Relaxed structures: K(110) on C-ended W2C(110) (ζ-Fe2N structure)

The metal film is strained to fit the substrate, and the learned potential PET-MAD placed it. DFT then relaxed the substrate's upper half and the film's two nearest planes, with the rest of the film rigid.

The strained film alone (24 K atoms), relaxed in r2SCAN+rVV10:
24
Lattice="7.6788 -5.1952 0 7.6788 10.3903 0 0 0 34.8852" pbc="T T F"
K 7.789 -2.654 17.926
K 3.966 0.003 17.946
K 7.852 2.472 17.895
K 3.994 5.099 17.898
K 11.545 5.252 17.947
K 7.707 7.809 17.933
K 11.016 2.387 21.689
K 7.172 4.955 21.684
K 14.412 5.29 21.701
K 10.563 7.909 21.706
K 6.935 -0.062 21.777
K 3.092 2.561 21.787
K 8.135 -3.587 25.614
K 4.295 -0.989 25.614
K 9.414 0.742 25.614
K 5.575 3.34 25.614
K 10.694 5.072 25.614
K 6.855 7.669 25.614
K 6.855 -0.124 29.363
K 11.974 1.608 29.363
K 3.015 2.474 29.363
K 8.135 4.206 29.363
K 13.254 5.937 29.363
K 9.414 8.535 29.363

The substrate's slab alone (36 C and 72 W atoms), relaxed in r2SCAN+rVV10:
108
Lattice="7.6788 -5.1952 0 7.6788 10.3903 0 0 0 34.8852" pbc="T T F"
C 7.039 -3.735 5.5
C 3.2 1.137 5.502
C 10.879 1.137 5.502
C 7.039 1.46 5.5
C 10.879 6.332 5.502
C 7.039 6.655 5.5
W 9.094 -3.071 5.757
W 5.256 0.473 5.756
W 9.094 2.124 5.757
W 5.256 5.668 5.756
W 12.934 5.668 5.756
W 9.094 7.319 5.757
W 6.268 -2.126 6.526
W 2.428 -0.471 6.526
W 10.107 -0.471 6.526
W 6.268 3.07 6.526
W 10.107 4.724 6.526
W 6.268 8.265 6.526
W 7.689 -4.768 7.279
W 7.689 0.428 7.279
W 3.85 2.17 7.279
W 11.529 2.17 7.279
W 7.689 5.623 7.279
W 11.529 7.365 7.279
W 8.781 -2.272 8.242
W 4.942 -0.327 8.243
W 8.781 2.923 8.242
W 4.942 4.869 8.243
W 12.62 4.869 8.243
W 8.781 8.118 8.242
C 3.019 -1.313 8.284
C 6.859 -1.285 8.284
C 3.019 3.883 8.284
C 6.859 3.91 8.284
C 10.698 3.883 8.284
C 6.859 9.105 8.284
W 6.082 -3.032 9.182
W 2.243 0.434 9.183
W 9.921 0.434 9.183
W 6.082 2.163 9.182
W 9.921 5.629 9.183
W 6.082 7.358 9.182
W 3.537 -2.176 10.085
W 7.377 -0.422 10.085
W 3.537 3.019 10.085
W 11.216 3.019 10.085
W 7.377 4.774 10.085
W 7.377 9.969 10.085
C 6.631 -3.898 11.03
W 8.543 -3.04 11.024
W 4.703 0.443 11.025
C 2.792 1.301 11.031
C 6.631 1.297 11.03
C 10.47 1.301 11.031
W 8.543 2.155 11.024
W 4.703 5.638 11.025
W 12.382 5.638 11.025
C 6.631 6.492 11.03
C 10.47 6.496 11.031
W 8.543 7.35 11.024
W 5.872 -2.19 12.015
C 3.964 -1.269 11.958
C 7.805 -1.329 11.958
W 2.03 -0.405 12.017
W 9.709 -0.405 12.017
W 5.872 3.005 12.015
W 13.55 3.005 12.015
C 3.964 3.926 11.958
C 7.805 3.866 11.958
C 11.643 3.926 11.958
W 9.709 4.79 12.017
C 7.805 9.061 11.958
W 7.099 -4.775 12.894
W 7.099 0.42 12.894
W 3.263 2.179 12.895
W 10.941 2.179 12.895
W 7.099 5.616 12.894
W 10.941 7.374 12.895
W 8.217 -2.227 13.842
W 4.378 -0.371 13.842
W 8.217 2.968 13.842
W 4.378 4.824 13.842
W 12.057 4.824 13.842
W 8.217 8.163 13.842
W 5.568 -3.061 14.611
W 1.729 0.464 14.611
W 9.407 0.464 14.611
W 5.568 2.134 14.611
W 9.407 5.659 14.611
W 5.568 7.329 14.611
C 7.484 -3.904 14.903
C 3.646 1.307 14.904
C 7.484 1.291 14.903
C 11.325 1.307 14.904
C 7.484 6.486 14.903
C 11.325 6.502 14.904
W 3.032 -2.019 15.45
W 6.872 -0.579 15.449
W 3.032 3.176 15.45
W 10.71 3.176 15.45
W 6.872 4.617 15.449
W 14.551 4.617 15.449
C 4.973 -1.384 15.751
C 8.812 -1.213 15.752
C 4.973 3.811 15.751
C 12.652 3.811 15.751
C 8.812 3.982 15.752
C 8.812 9.177 15.752

The strained film alone (24 K atoms), relaxed in r2SCAN+rVV10:
24
Lattice="7.6788 -5.1952 0 7.6788 10.3903 0 0 0 34.8852" pbc="T T F"
K 6.947 -4.054 17.851
K 3.107 -1.456 17.851
K 8.226 0.276 17.851
K 4.387 2.873 17.851
K 9.506 4.605 17.851
K 5.667 7.203 17.851
K 5.667 -0.59 21.6
K 10.786 1.142 21.6
K 1.827 2.007 21.6
K 6.947 3.739 21.6
K 12.066 5.471 21.6
K 8.226 8.068 21.6
K 6.947 -4.054 25.349
K 3.107 -1.456 25.349
K 8.226 0.276 25.349
K 4.387 2.873 25.349
K 9.506 4.605 25.349
K 5.667 7.203 25.349
K 5.667 -0.59 29.097
K 10.786 1.142 29.097
K 1.827 2.007 29.097
K 6.947 3.739 29.097
K 12.066 5.471 29.097
K 8.226 8.068 29.097
